Relaxed surfaces of TiGa3Ru3 (Cmcm)

Miller indices refer to the conventional cell with roughly a = 4.4 Å, b = 20.6 Å, c = 4.4 Å. A slab's termination, or an adsorbate's site, needn't be the most stable one. Unless it was free, the lattice is the bulk crystal's, which may come from another functional.

A (010) slab (12 Ga, 12 Ru and 4 Ti atoms), relaxed in r2SCAN:
28
Lattice="4.3643 0 0 0 4.3693 0 0 0 33.5846" pbc="T T F"
Ga 3.273 0 7.426
Ga 1.091 2.185 7.449
Ru 1.091 0 8.617
Ru 3.273 2.185 8.617
Ga 3.273 0 10.226
Ti 1.091 2.185 10.276
Ru 1.091 0 11.679
Ru 3.273 2.185 11.678
Ti 3.273 0 13.168
Ga 1.091 2.185 13.176
Ru 1.091 0 14.721
Ru 3.273 2.185 14.717
Ga 3.273 0 16.025
Ga 1.091 2.185 16.022
Ga 1.091 0 17.56
Ga 3.273 2.185 17.562
Ru 3.273 0 18.864
Ru 1.091 2.185 18.868
Ti 1.091 0 20.416
Ga 3.273 2.185 20.408
Ru 3.273 0 21.905
Ru 1.091 2.185 21.907
Ti 3.273 2.185 23.308
Ga 1.091 0 23.359
Ru 3.273 0 24.968
Ru 1.091 2.185 24.967
Ga 3.273 2.185 26.136
Ga 1.091 0 26.158
